Relaxed surfaces of HgThTe4 (P4/nbm)

Miller indices refer to the conventional cell with roughly a = 6.8 Å, c = 8.6 Å. A slab's termination, or an adsorbate's site, needn't be the most stable one. Unless it was free, the lattice is the bulk crystal's, which may come from another functional.

A (001) slab (4 Hg, 16 Te and 4 Th atoms), relaxed in r2SCAN+rVV10 with the first 8 atoms held:
24
Lattice="6.8162 0 0 0 6.8162 0 0 0 31.5184" pbc="T T F"
Hg 1.704 1.704 14.395
Hg 5.112 5.112 14.395
Te 4.123 0.715 17.123
Te 6.101 2.693 17.123
Te 2.693 4.123 17.123
Te 0.715 6.101 17.123
Th 1.704 1.704 19.052
Th 5.112 5.112 19.052
Te 4.123 0.714 7.815
Te 6.102 2.694 7.815
Te 2.694 4.123 7.815
Te 0.714 6.102 7.815
Th 1.704 1.704 9.732
Th 5.112 5.112 9.732
Te 6.101 0.715 11.666
Te 4.123 2.693 11.666
Te 0.715 4.123 11.666
Te 2.693 6.101 11.666
Te 6.102 0.715 20.98
Te 4.123 2.693 20.98
Te 0.715 4.123 20.98
Te 2.693 6.102 20.98
Hg 1.704 1.704 23.862
Hg 5.112 5.112 23.862

A (001) slab (4 Hg, 16 Te and 4 Th atoms), relaxed in r2SCAN+rVV10:
24
Lattice="6.8162 0 0 0 6.8162 0 0 0 34.2459" pbc="T T F"
Hg 5.112 5.112 7.684
Te 4.116 0.722 10.54
Te 6.109 2.686 10.54
Te 2.686 4.116 10.54
Te 0.722 6.109 10.54
Th 1.704 1.704 12.474
Th 5.112 5.112 12.451
Te 6.094 0.708 14.396
Te 4.13 2.7 14.396
Te 0.708 4.13 14.396
Te 2.7 6.094 14.396
Hg 1.704 1.704 17.117
Hg 5.112 5.112 17.128
Te 4.116 0.722 19.85
Te 6.108 2.686 19.85
Te 2.686 4.116 19.85
Te 0.722 6.108 19.85
Th 1.704 1.704 21.795
Th 5.112 5.112 21.771
Te 6.094 0.708 23.706
Te 4.13 2.7 23.706
Te 0.708 4.13 23.706
Te 2.7 6.094 23.706
Hg 1.704 1.704 26.562
